Relaxed point defects in Li6TaSb17O48 (P1)

Each is one defect in a periodic cell, named by the atoms that it adds and removes. Nearby atoms may have rearranged, and its site needn't be the most stable one. Unless it was free, the lattice is the bulk crystal's, which may come from another functional.

O in place of one Li atom (Li11O97Sb34Ta2, charge +1), loosely relaxed in r2SCAN:
144
Lattice="4.4961 0.0017 10.2223 11.2711 -0.0053 -0.0097 -0.0067 14.183 0.0052" pbc="T T T"
Sb 2.914 2.327 0.001
Li 5.601 4.757 0.02
Sb 2.828 7.121 0.002
Sb 8.377 2.297 0.059
O 11.154 3.838 0.236
O 4.004 0.955 0.848
O 9.599 0.996 0.83
O 1.296 1.521 0.818
O 3.969 5.712 0.801
O 9.522 5.784 0.816
O 1.27 6.299 0.841
O 6.847 6.316 0.824
O 9.593 10.444 0.809
O 3.956 10.465 0.819
O 1.229 11.021 0.835
O 6.874 11.022 0.824
O 6.818 1.516 0.877
O 10.948 3.622 1.611
O 2.723 3.394 1.761
O 8.299 3.413 1.767
O 5.483 3.801 1.811
O 2.74 8.155 1.781
O 8.336 8.158 1.772
O 11.121 8.529 1.798
O 5.486 8.574 1.786
O 2.729 12.856 1.782
O 8.373 12.857 1.774
O 5.52 13.246 1.784
O 11.148 13.284 1.798
Sb 9.657 0.076 2.549
Sb 4.012 4.849 2.537
Sb 9.518 4.931 2.503
Sb 12.329 7.191 2.546
Sb 4.006 9.576 2.546
Sb 9.646 9.555 2.534
Sb 4.059 0.04 2.557
Sb 1.157 2.34 2.577
Sb 6.651 2.453 2.609
Sb 6.648 7.228 2.558
Sb 6.691 11.904 2.571
Sb 12.312 11.909 2.56
O 7.984 1.043 3.335
O 10.857 1.456 3.284
O 2.355 5.77 3.34
O 10.872 6.095 3.259
O 5.182 6.198 3.312
O 2.317 10.503 3.338
O 7.968 10.503 3.33
O 5.199 10.912 3.321
O 10.821 10.912 3.302
O 2.379 0.99 3.356
O 5.199 1.413 3.353
O 7.921 5.797 3.354
O 12.35 3.397 4.175
O 9.46 3.944 4.197
O 6.742 3.347 4.316
O 3.836 3.904 4.265
O 6.713 8.104 4.289
O 12.36 8.063 4.282
O 9.442 8.648 4.266
O 3.81 8.668 4.279
O 6.732 12.816 4.289
O 12.36 12.799 4.293
O 3.829 13.312 4.284
O 9.46 13.366 4.28
Sb 7.882 -0.003 5.106
Li 5.095 2.352 5.127
Li 10.695 2.385 5.063
Sb 2.284 4.725 5.113
Sb 7.903 4.713 5.146
Li 5.062 7.099 5.126
Li 10.695 7.096 5.096
Sb 7.865 9.471 5.1
Sb 13.499 9.46 5.099
Li 5.07 11.802 5.126
Li 10.687 11.798 5.105
Sb 2.266 14.124 5.134
O 3.437 1.322 5.895
O 9.058 1.349 5.903
O 11.975 5.463 5.94
O 3.372 6.136 5.932
O 9.041 6.116 5.931
O 11.915 10.276 5.923
O 9.014 10.842 5.915
O 3.368 10.85 5.934
O 6.323 0.833 5.962
O 11.996 0.826 5.951
O 6.342 5.516 5.964
O 6.294 10.287 5.951
O 4.923 3.294 6.948
O 10.571 3.292 6.907
O 7.848 3.689 6.874
O 13.486 3.669 6.889
O 4.897 8.035 6.912
O 10.554 8.008 6.908
O 7.772 8.442 6.872
O 13.395 8.444 6.872
O 10.552 12.739 6.898
O 4.909 12.766 6.919
O 7.777 13.143 6.877
O 13.424 13.142 6.902
Sb 3.449 2.24 7.58
Sb 9.074 2.262 7.613
Sb 9.035 7.045 7.649
Sb 9.058 11.73 7.641
Ta 6.038 4.688 7.72
Ta 11.662 4.656 7.685
Sb 3.393 7.043 7.663
Sb 6.093 9.371 7.68
Sb 11.719 9.385 7.663
Sb 3.446 11.719 7.667
Sb 6.113 14.095 7.69
Sb 11.735 14.074 7.661
O 4.646 0.971 8.445
O 10.318 0.951 8.405
O 4.609 5.689 8.358
O 10.238 5.658 8.389
O 7.4 6.122 8.447
O 13.004 6.116 8.438
O 4.624 10.387 8.439
O 10.242 10.392 8.414
O 7.386 10.798 8.444
O 13.016 10.805 8.437
O 7.459 1.275 8.46
O 13.123 1.382 8.487
O 6.429 3.681 9.256
O 11.927 3.699 9.334
O 9.01 3.102 9.395
O 8.901 7.947 9.392
O 14.503 7.964 9.38
O 6.167 8.495 9.407
O 11.771 8.521 9.399
O 8.875 12.647 9.373
O 14.526 12.634 9.386
O 6.152 13.207 9.413
O 11.831 13.245 9.409
O 14.555 3.235 9.567
Sb 12.916 7.152 10.198
Li 15.752 9.434 10.213
Li 10.101 9.476 10.209
Sb 7.304 11.826 10.22
Sb 12.948 11.823 10.217
Li 4.489 14.145 10.216
Li 10.107 14.15 10.2

O in place of one Li atom (Li11O97Sb34Ta2, charge -1), loosely relaxed in r2SCAN:
144
Lattice="4.4961 0.0017 10.2223 11.2711 -0.0053 -0.0097 -0.0067 14.183 0.0052" pbc="T T T"
Li 0.012 0.023 0.007
Sb 2.899 2.322 0.041
Sb 8.49 2.316 0.011
Li 5.613 4.747 0.017
Sb 8.439 7.115 0
Li 5.622 9.433 0.01
Li 11.266 9.444 0
Sb 2.815 11.813 0.009
Sb 8.436 11.808 0.001
O 4.007 0.93 0.833
O 9.598 0.922 0.825
O 1.287 1.541 0.844
O 6.88 1.548 0.83
O 3.981 5.724 0.835
O 9.548 5.773 0.846
O 6.843 6.308 0.825
O 3.967 10.449 0.828
O 9.592 10.444 0.821
O 1.237 10.998 0.839
O 6.867 10.99 0.843
O 1.272 6.295 0.859
O 2.777 3.373 1.806
O 8.381 3.376 1.77
O 5.518 3.819 1.809
O 11.135 3.78 1.819
O 2.738 8.148 1.781
O 8.336 8.155 1.78
O 5.512 8.54 1.822
O 11.134 8.533 1.799
O 2.724 12.846 1.783
O 8.358 12.834 1.783
O 5.503 13.243 1.808
O 11.133 13.247 1.788
Sb 9.674 4.825 2.513
Sb 4.018 9.54 2.547
Sb 9.649 9.537 2.54
Sb 4.032 0.067 2.566
Sb 9.663 0.068 2.553
Sb 6.699 2.458 2.569
Sb 12.32 2.46 2.556
Sb 4.024 4.831 2.557
Sb 6.688 7.173 2.586
Sb 12.326 7.172 2.566
Sb 6.682 11.896 2.577
Sb 12.309 11.903 2.556
O 2.342 1.012 3.327
O 7.977 1.013 3.327
O 5.216 1.43 3.315
O 10.858 1.407 3.319
O 7.961 5.751 3.347
O 5.198 6.18 3.34
O 10.846 6.17 3.323
O 2.327 10.512 3.33
O 7.969 10.49 3.345
O 5.193 10.896 3.326
O 10.827 10.892 3.309
O 2.361 5.763 3.38
O 6.756 3.319 4.302
O 12.42 3.312 4.305
O 3.878 3.923 4.301
O 9.469 3.933 4.276
O 6.732 8.074 4.313
O 12.357 8.09 4.283
O 9.45 8.643 4.28
O 3.789 8.661 4.284
O 6.726 12.797 4.298
O 12.352 12.785 4.287
O 3.806 13.338 4.289
O 9.447 13.339 4.281
Li 5.095 2.333 5.12
Li 10.696 2.364 5.094
Sb 7.885 4.707 5.146
Li 10.69 7.074 5.113
Sb 7.872 9.457 5.114
Sb 13.481 9.491 5.081
Li 5.056 11.807 5.119
Li 10.683 11.801 5.107
Sb 7.871 14.172 5.106
Sb 13.49 14.164 5.093
Sb 2.295 4.692 5.15
Li 5.128 7.015 5.185
O 6.308 0.793 5.949
O 11.925 0.792 5.932
O 3.383 1.339 5.9
O 9.029 1.356 5.902
O 6.313 10.307 5.946
O 11.901 10.288 5.936
O 3.362 10.845 5.933
O 9.025 10.818 5.937
O 6.312 5.476 6.002
O 12.003 5.501 5.958
O 3.447 6.061 6.034
O 9.024 6.109 5.951
O 4.816 8.172 6.838
O 13.348 8.449 6.842
O 4.968 3.169 6.932
O 10.548 3.285 6.944
O 7.795 3.664 6.899
O 13.456 3.651 6.881
O 10.523 8.024 6.91
O 7.748 8.427 6.885
O 4.935 12.712 6.907
O 10.557 12.712 6.898
O 7.786 13.137 6.882
O 13.41 13.135 6.874
Sb 3.416 2.215 7.632
Sb 9.037 2.25 7.631
Sb 14.623 7.135 7.633
Ta 11.68 4.637 7.691
Sb 9.027 7.024 7.67
Sb 6.08 9.398 7.675
Sb 11.695 9.385 7.677
Sb 3.428 11.741 7.657
Sb 9.06 11.73 7.652
Sb 6.105 14.071 7.69
Sb 11.723 14.071 7.675
Ta 5.964 4.597 7.774
O 4.597 0.846 8.398
O 10.236 0.888 8.386
O 13.004 1.272 8.439
O 10.274 5.676 8.395
O 13.019 6.148 8.433
O 4.965 6.238 8.425
O 10.23 10.389 8.443
O 7.385 10.799 8.447
O 13.012 10.785 8.438
O 7.415 1.277 8.469
O 7.464 6.053 8.481
O 4.614 10.412 8.451
O 4.224 4.935 8.707
O 6.418 3.69 9.346
O 11.942 3.724 9.345
O 14.587 2.992 9.398
O 9.002 3.083 9.414
O 8.893 7.949 9.405
O 14.473 8.011 9.383
O 6.176 8.504 9.395
O 11.772 8.492 9.399
O 8.879 12.634 9.388
O 14.499 12.63 9.383
O 6.159 13.183 9.419
O 11.773 13.172 9.404
Sb 7.315 7.098 10.216
Li 10.129 14.171 10.221

O in place of one Ta atom (Li12O97Sb34Ta, charge +1, atomic moments summing to 1.6 μB), loosely relaxed in r2SCAN:
144
Lattice="4.4961 0.0017 10.2223 11.2711 -0.0053 -0.0097 -0.0067 14.183 0.0052" pbc="T T T"
Sb 2.831 2.345 0.041
Sb 8.522 2.297 0.034
Li 11.247 4.734 0.008
Li 0.004 9.461 0.017
Li 5.667 9.474 0.011
Sb 8.442 11.822 -0.002
Li 5.725 4.71 0.07
O 9.64 0.925 0.819
O 3.966 0.955 0.818
O 6.896 1.527 0.848
O 1.235 1.552 0.84
O 3.987 5.677 0.793
O 9.608 5.699 0.83
O 1.267 6.275 0.82
O 6.885 6.29 0.813
O 3.952 10.422 0.804
O 9.591 10.441 0.813
O 1.232 11.002 0.834
O 6.864 11.026 0.831
O 8.423 3.335 1.821
O 2.751 3.378 1.794
O 5.533 3.809 1.812
O 11.164 3.809 1.8
O 2.768 8.101 1.774
O 8.388 8.108 1.78
O 5.52 8.541 1.798
O 11.163 8.518 1.813
O 2.731 12.84 1.774
O 8.372 12.849 1.786
O 5.508 13.267 1.798
O 11.151 13.254 1.805
Sb 4.026 0.073 2.547
Sb 4.036 4.825 2.542
Sb 9.663 4.799 2.549
Sb 4.03 9.548 2.54
Sb 9.661 9.54 2.528
Sb 9.675 0.059 2.561
Sb 6.698 2.439 2.578
Sb 12.327 2.438 2.568
Sb 6.703 7.182 2.559
Sb 12.362 7.155 2.561
Sb 6.683 11.924 2.572
Sb 12.324 11.895 2.561
O 2.335 1.012 3.329
O 7.988 1.013 3.342
O 5.205 1.432 3.312
O 10.835 1.438 3.309
O 2.373 5.734 3.334
O 7.975 5.733 3.328
O 5.209 6.184 3.307
O 10.861 6.157 3.325
O 2.336 10.485 3.33
O 7.963 10.492 3.314
O 5.2 10.906 3.311
O 10.832 10.894 3.306
O 6.759 3.306 4.311
O 12.397 3.319 4.293
O 3.888 3.907 4.272
O 9.493 3.919 4.306
O 6.747 8.071 4.291
O 12.371 8.096 4.268
O 3.82 8.656 4.284
O 9.448 8.669 4.282
O 6.748 12.801 4.308
O 12.366 12.777 4.296
O 3.813 13.338 4.267
O 9.476 13.371 4.314
Sb 7.894 0.001 5.119
Li 5.07 2.321 5.106
Li 10.751 2.301 5.07
Sb 7.881 4.698 5.109
Li 5.045 7.11 5.115
Li 10.634 7.235 5.052
Sb 7.85 9.491 5.081
Sb 13.509 9.471 5.1
Li 5.046 11.823 5.106
Li 10.698 11.801 5.115
Sb 2.24 14.159 5.11
Sb 2.317 4.65 5.167
O 11.898 5.667 5.504
O 11.951 0.818 5.94
O 3.425 1.31 5.907
O 9.067 1.423 5.925
O 9.013 6.118 5.9
O 11.901 10.24 5.937
O 6.264 10.26 5.939
O 3.365 10.856 5.924
O 8.991 10.861 5.909
O 6.334 0.835 5.96
O 6.329 5.497 5.954
O 3.341 6.132 5.959
O 13.491 3.655 6.811
O 4.932 3.264 6.94
O 10.494 3.539 6.938
O 7.809 3.691 6.89
O 10.592 7.923 6.95
O 4.907 7.988 6.944
O 7.781 8.462 6.87
O 13.425 8.46 6.882
O 4.908 12.733 6.902
O 10.549 12.747 6.917
O 13.406 13.136 6.88
O 7.791 13.176 6.9
O 10.971 4.668 7.522
Sb 3.379 2.27 7.601
Sb 8.99 7.042 7.589
Sb 9.062 11.727 7.646
Sb 8.954 2.242 7.675
Ta 6.009 4.636 7.693
Sb 14.64 7.026 7.693
Sb 6.077 9.369 7.682
Sb 11.734 9.352 7.688
Sb 3.42 11.729 7.658
Sb 6.063 14.086 7.683
Sb 11.742 14.093 7.678
O 10.088 5.324 8.317
O 4.601 0.94 8.41
O 10.29 1.007 8.375
O 4.602 5.66 8.402
O 7.393 6.099 8.429
O 10.222 10.345 8.396
O 4.602 10.377 8.431
O 7.373 10.801 8.43
O 13.004 10.806 8.435
O 7.369 1.301 8.476
O 13.048 1.293 8.453
O 13.035 6.169 8.458
O 8.915 3.124 9.415
O 14.506 3.176 9.356
O 6.27 3.724 9.358
O 8.996 7.818 9.382
O 14.582 7.974 9.441
O 6.237 8.496 9.412
O 11.835 8.534 9.44
O 8.883 12.626 9.385
O 14.513 12.631 9.382
O 6.151 13.197 9.407
O 11.787 13.217 9.411
O 11.684 3.555 9.561
Sb 7.357 7.083 10.212
Sb 12.974 7.093 10.196
Sb 7.303 11.815 10.219
Li 4.498 14.166 10.225
Li 10.12 14.175 10.219

O in place of one Ta atom (Li12O97Sb34Ta, charge -1, atomic moments summing to 1.7 μB), loosely relaxed in r2SCAN:
144
Lattice="4.4961 0.0017 10.2223 11.2711 -0.0053 -0.0097 -0.0067 14.183 0.0052" pbc="T T T"
Li 5.646 0.01 -0.002
Sb 2.831 2.345 0.03
Sb 8.496 2.31 0.014
Li 5.72 4.692 0.047
Li 11.223 4.721 -0.008
Li 5.665 9.457 0.003
O 9.62 0.943 0.816
O 3.967 0.954 0.821
O 1.24 1.55 0.843
O 3.973 5.686 0.82
O 9.593 5.693 0.811
O 1.261 6.294 0.814
O 6.88 6.299 0.813
O 3.96 10.438 0.81
O 9.6 10.45 0.817
O 1.235 11.013 0.828
O 6.873 11.023 0.842
O 6.892 1.508 0.873
O 2.749 3.38 1.789
O 8.402 3.353 1.804
O 5.516 3.817 1.834
O 11.155 3.813 1.79
O 2.766 8.118 1.774
O 8.388 8.111 1.777
O 11.171 8.542 1.799
O 5.526 8.553 1.804
O 2.732 12.845 1.768
O 8.376 12.854 1.782
O 5.513 13.262 1.803
O 11.146 13.263 1.796
Sb 4.03 0.076 2.548
Sb 9.658 4.819 2.535
Sb 9.667 9.53 2.529
Sb 4.032 9.552 2.542
Sb 9.67 0.082 2.551
Sb 6.697 2.454 2.585
Sb 12.332 2.456 2.568
Sb 4.009 4.834 2.57
Sb 6.702 7.178 2.559
Sb 12.35 7.168 2.558
Sb 6.698 11.921 2.583
Sb 12.321 11.904 2.557
O 2.343 1.006 3.325
O 7.992 1.027 3.348
O 5.207 1.432 3.319
O 10.842 1.442 3.306
O 7.962 5.73 3.324
O 2.339 5.755 3.339
O 5.2 6.195 3.311
O 10.827 6.199 3.287
O 2.344 10.505 3.329
O 7.974 10.489 3.329
O 5.209 10.909 3.318
O 10.832 10.902 3.303
O 6.758 3.316 4.317
O 12.401 3.3 4.285
O 3.842 3.931 4.293
O 9.483 3.911 4.266
O 6.75 8.071 4.292
O 12.372 8.115 4.259
O 3.825 8.667 4.283
O 9.467 8.663 4.283
O 6.764 12.814 4.31
O 12.368 12.788 4.29
O 3.817 13.326 4.263
O 9.482 13.378 4.299
Sb 7.919 0.021 5.127
Li 5.05 2.36 5.097
Li 10.756 2.38 5.073
Sb 7.907 4.695 5.126
Li 5.039 7.072 5.133
Li 10.689 7.147 5.08
Sb 7.874 9.463 5.1
Sb 13.509 9.473 5.098
Li 5.064 11.824 5.115
Li 10.705 11.803 5.113
Sb 2.249 14.164 5.108
Sb 13.527 4.664 5.204
O 11.866 5.622 5.584
O 11.961 0.816 5.938
O 3.456 1.279 5.918
O 9.082 1.42 5.939
O 9.005 6.143 5.872
O 6.288 10.253 5.944
O 11.915 10.264 5.942
O 3.382 10.856 5.923
O 9.005 10.853 5.916
O 6.343 0.837 5.95
O 6.336 5.497 5.951
O 3.378 6.12 5.962
O 13.481 3.612 6.818
O 4.947 3.257 6.936
O 10.417 3.561 6.855
O 7.789 3.689 6.892
O 10.585 7.959 6.936
O 7.803 8.438 6.885
O 13.429 8.473 6.875
O 4.927 12.747 6.909
O 10.554 12.751 6.908
O 13.409 13.126 6.875
O 7.799 13.171 6.897
O 4.911 7.989 6.95
Sb 3.387 2.278 7.595
O 11.039 4.646 7.561
Sb 9.048 6.981 7.61
Sb 9.072 11.731 7.647
Sb 9.049 2.311 7.675
Ta 6.011 4.64 7.687
Sb 14.632 7.012 7.684
Sb 6.096 9.349 7.682
Sb 11.741 9.352 7.684
Sb 3.439 11.733 7.656
Sb 6.092 14.114 7.683
Sb 11.746 14.095 7.677
O 4.624 0.953 8.412
O 10.29 0.973 8.397
O 10.1 5.386 8.356
O 4.61 5.657 8.407
O 7.387 6.103 8.438
O 4.63 10.388 8.426
O 10.245 10.369 8.406
O 7.388 10.801 8.43
O 13.024 10.804 8.436
O 7.415 1.32 8.463
O 13.067 1.27 8.453
O 13.035 6.162 8.453
O 8.913 3.141 9.441
O 14.515 3.159 9.362
O 6.259 3.72 9.358
O 8.989 7.829 9.387
O 14.575 7.974 9.424
O 6.245 8.512 9.424
O 11.828 8.547 9.44
O 8.891 12.632 9.386
O 14.521 12.636 9.381
O 6.167 13.209 9.403
O 11.79 13.199 9.405
O 11.616 3.504 9.541
Li 4.497 0.018 10.21
Sb 7.358 7.085 10.213
Sb 12.968 7.093 10.173
Li 4.491 9.437 10.221
Sb 7.309 11.819 10.212
Sb 12.945 11.819 10.217

O in place of one Ta atom (Li12O97Sb34Ta, charge -3), loosely relaxed in r2SCAN:
144
Lattice="4.4961 0.0017 10.2223 11.2711 -0.0053 -0.0097 -0.0067 14.183 0.0052" pbc="T T T"
Li 5.692 0.061 0.023
Sb 2.808 7.125 0.006
Sb 2.814 11.824 0.003
O 3.981 0.932 0.81
O 9.569 0.985 0.779
O 1.268 1.546 0.807
O 3.919 5.735 0.845
O 9.566 5.673 0.798
O 1.215 6.32 0.838
O 3.953 10.458 0.842
O 9.591 10.454 0.821
O 1.223 11.023 0.826
O 6.871 11.006 0.849
O 6.903 1.458 0.944
O 6.85 6.303 0.851
O 2.779 3.356 1.773
O 5.521 3.839 1.839
O 11.188 3.847 1.811
O 2.73 8.135 1.818
O 8.381 8.111 1.775
O 5.518 8.572 1.83
O 11.181 8.577 1.838
O 2.728 12.843 1.78
O 8.362 12.843 1.773
O 5.508 13.238 1.808
O 11.128 13.276 1.781
O 8.418 3.343 1.862
Sb 4.045 0.077 2.549
Sb 9.633 0.116 2.5
Sb 12.351 2.447 2.527
Sb 9.643 4.812 2.529
Sb 9.641 9.528 2.532
Sb 6.701 2.471 2.585
Sb 4.009 4.843 2.555
Sb 6.695 7.191 2.575
Sb 12.322 7.163 2.59
Sb 4.013 9.554 2.561
Sb 6.695 11.903 2.591
Sb 12.296 11.914 2.55
O 2.352 0.978 3.306
O 5.204 1.442 3.328
O 10.844 1.446 3.251
O 7.955 5.748 3.332
O 5.178 6.219 3.319
O 10.77 6.229 3.279
O 2.311 10.489 3.335
O 5.196 10.908 3.336
O 10.805 10.913 3.301
O 7.989 1.032 3.37
O 2.288 5.712 3.357
O 7.961 10.474 3.35
O 12.461 3.219 4.273
O 6.786 3.327 4.333
O 3.87 3.946 4.292
O 9.501 3.952 4.291
O 6.742 8.072 4.313
O 12.374 8.053 4.327
O 3.817 8.674 4.305
O 9.465 8.662 4.29
O 6.778 12.801 4.311
O 12.384 12.776 4.284
O 3.838 13.319 4.264
O 9.491 13.382 4.255
Li 10.731 2.327 5.007
Sb 7.939 0.012 5.123
Li 5.097 2.353 5.121
Sb 7.919 4.748 5.135
Li 5.021 7.07 5.14
Li 10.586 7.135 5.097
Sb 7.882 9.438 5.147
Sb 13.493 9.472 5.113
Li 5.087 11.82 5.134
Li 10.698 11.827 5.107
Sb 2.271 14.157 5.104
Sb 13.53 4.614 5.21
O 11.669 5.261 5.699
O 6.34 0.801 5.931
O 11.96 0.77 5.896
O 3.469 1.274 5.923
O 9.075 1.39 5.943
O 3.269 6.176 5.924
O 8.936 6.232 5.898
O 11.911 10.282 5.945
O 3.38 10.861 5.919
O 9.012 10.851 5.931
O 6.304 5.476 5.95
O 6.285 10.249 5.962
O 10.771 3.203 6.736
O 13.616 3.625 6.834
O 7.904 3.768 6.91
O 11.16 4.697 6.914
O 10.541 8.028 6.915
O 7.793 8.444 6.921
O 13.43 8.501 6.895
O 4.954 12.737 6.928
O 10.557 12.758 6.906
O 7.806 13.147 6.893
O 13.423 13.111 6.866
O 5.036 3.206 6.965
O 4.899 7.973 6.96
Sb 3.439 2.26 7.629
Sb 9.194 2.395 7.635
Ta 6.036 4.658 7.709
Sb 9.098 6.95 7.741
Sb 14.614 7.007 7.688
Sb 6.102 9.332 7.704
Sb 11.726 9.352 7.688
Sb 3.449 11.735 7.655
Sb 9.082 11.736 7.663
Sb 6.136 14.117 7.686
Sb 11.767 14.108 7.668
O 4.653 0.909 8.414
O 10.306 0.96 8.396
O 13.097 1.242 8.42
O 7.458 1.341 8.42
O 4.557 5.603 8.373
O 13.007 6.176 8.405
O 4.616 10.378 8.418
O 10.266 10.403 8.435
O 13.026 10.797 8.437
O 7.258 6.187 8.457
O 7.387 10.805 8.45
O 10.026 5.648 8.62
O 8.972 3.131 9.431
O 14.608 3.077 9.393
O 6.304 3.737 9.374
O 14.538 7.945 9.444
O 8.809 8.046 9.414
O 11.798 8.539 9.444
O 8.895 12.635 9.399
O 14.52 12.628 9.384
O 6.188 13.219 9.414
O 11.785 13.184 9.391
O 11.786 3.673 9.468
O 6.131 8.537 9.466
Li 10.318 4.644 10.141
Sb 12.907 7.039 10.147
Li 15.74 0.041 10.19
Sb 7.373 2.331 10.205
Sb 12.895 2.407 10.176
Li 15.666 4.666 10.187
Li 10.099 9.424 10.219
Li 15.725 9.412 10.209
Sb 12.933 11.814 10.209

O in place of one Ta atom (Li12O97Sb34Ta, charge -2, atomic moments summing to 0.9 μB), loosely relaxed in r2SCAN:
144
Lattice="4.4961 0.0017 10.2223 11.2711 -0.0053 -0.0097 -0.0067 14.183 0.0052" pbc="T T T"
Li 5.665 0.026 0.02
Sb 2.825 2.343 0.033
Li 5.77 4.639 0.045
Li 5.667 9.45 0
O 3.962 0.95 0.825
O 9.592 0.986 0.803
O 3.977 5.682 0.816
O 9.579 5.669 0.788
O 1.256 6.3 0.797
O 6.872 6.307 0.812
O 3.961 10.442 0.81
O 9.599 10.452 0.818
O 1.232 11.017 0.824
O 6.873 11.014 0.844
O 6.913 1.436 0.944
O 1.236 1.55 0.853
O 8.395 3.348 1.841
O 2.743 3.379 1.791
O 11.159 3.825 1.796
O 2.766 8.122 1.766
O 8.395 8.105 1.771
O 5.526 8.557 1.803
O 11.186 8.56 1.785
O 2.723 12.851 1.768
O 8.365 12.855 1.777
O 5.495 13.242 1.808
O 11.128 13.27 1.788
O 5.501 3.812 1.853
Sb 9.648 0.109 2.526
Sb 9.642 4.816 2.523
Sb 9.672 9.521 2.526
Sb 4.027 9.55 2.539
Sb 12.307 11.915 2.55
Sb 4.027 0.077 2.553
Sb 6.69 2.448 2.586
Sb 12.326 2.466 2.577
Sb 3.999 4.839 2.578
Sb 6.702 7.177 2.557
Sb 12.341 7.161 2.55
Sb 6.697 11.916 2.585
O 10.774 6.239 3.227
O 2.341 1.005 3.331
O 5.196 1.429 3.334
O 10.838 1.442 3.304
O 7.952 5.73 3.326
O 2.332 5.767 3.312
O 5.195 6.205 3.31
O 2.342 10.513 3.323
O 7.979 10.486 3.328
O 5.211 10.9 3.321
O 10.829 10.901 3.301
O 7.995 1.037 3.381
O 12.362 8.131 4.24
O 6.751 3.312 4.325
O 12.387 3.302 4.294
O 9.49 3.924 4.272
O 3.804 3.952 4.304
O 6.753 8.074 4.289
O 3.82 8.668 4.281
O 9.474 8.658 4.284
O 6.768 12.81 4.31
O 12.366 12.788 4.286
O 3.811 13.318 4.263
O 9.484 13.379 4.278
Sb 7.931 0.014 5.131
Li 5.03 2.374 5.098
Li 10.753 2.386 5.072
Sb 7.905 4.688 5.124
Li 5.049 7.068 5.136
Li 10.728 7.075 5.081
Sb 7.884 9.459 5.1
Sb 13.5 9.474 5.089
Li 5.065 11.822 5.115
Li 10.701 11.812 5.108
Sb 2.248 14.163 5.111
Sb 13.48 4.703 5.23
O 11.963 5.73 5.674
O 6.349 0.827 5.949
O 11.954 0.806 5.932
O 3.46 1.263 5.93
O 9 6.142 5.869
O 6.298 10.255 5.944
O 11.913 10.27 5.942
O 3.383 10.852 5.92
O 9.011 10.852 5.919
O 9.089 1.411 5.958
O 6.34 5.494 5.953
O 3.436 6.115 5.961
O 10.415 3.551 6.842
O 13.498 3.6 6.816
O 4.958 3.242 6.94
O 7.795 3.686 6.897
O 10.572 7.975 6.926
O 7.806 8.436 6.884
O 13.433 8.479 6.866
O 4.931 12.739 6.91
O 10.551 12.758 6.905
O 13.405 13.112 6.87
O 7.802 13.162 6.899
O 4.918 7.995 6.953
O 11.054 4.637 7.544
Sb 3.382 2.276 7.61
Sb 9.057 6.975 7.607
Sb 9.057 2.311 7.692
Ta 6.006 4.634 7.687
Sb 14.632 7.007 7.671
Sb 11.745 9.346 7.68
Sb 6.102 9.35 7.682
Sb 3.439 11.729 7.653
Sb 9.079 11.731 7.652
Sb 6.094 14.111 7.682
Sb 11.752 14.099 7.68
O 10.111 5.378 8.346
O 4.629 0.941 8.408
O 10.293 0.97 8.41
O 13.064 1.25 8.443
O 4.614 5.657 8.409
O 7.393 6.1 8.434
O 13.034 6.17 8.436
O 4.635 10.39 8.425
O 10.255 10.373 8.409
O 7.394 10.802 8.433
O 13.03 10.795 8.437
O 7.414 1.315 8.467
O 14.55 3.114 9.375
O 6.258 3.721 9.361
O 8.992 7.827 9.382
O 14.573 7.97 9.416
O 6.255 8.515 9.423
O 11.827 8.539 9.434
O 8.893 12.634 9.389
O 14.518 12.634 9.377
O 6.166 13.208 9.404
O 11.779 13.179 9.397
O 8.907 3.14 9.451
O 11.684 3.599 9.549
Li 15.743 0.04 10.198
Sb 12.913 2.373 10.204
Li 15.701 4.694 10.201
Sb 7.363 7.079 10.212
Sb 12.965 7.071 10.16
Li 4.488 9.431 10.212
Sb 7.309 11.824 10.215
Sb 12.943 11.816 10.217
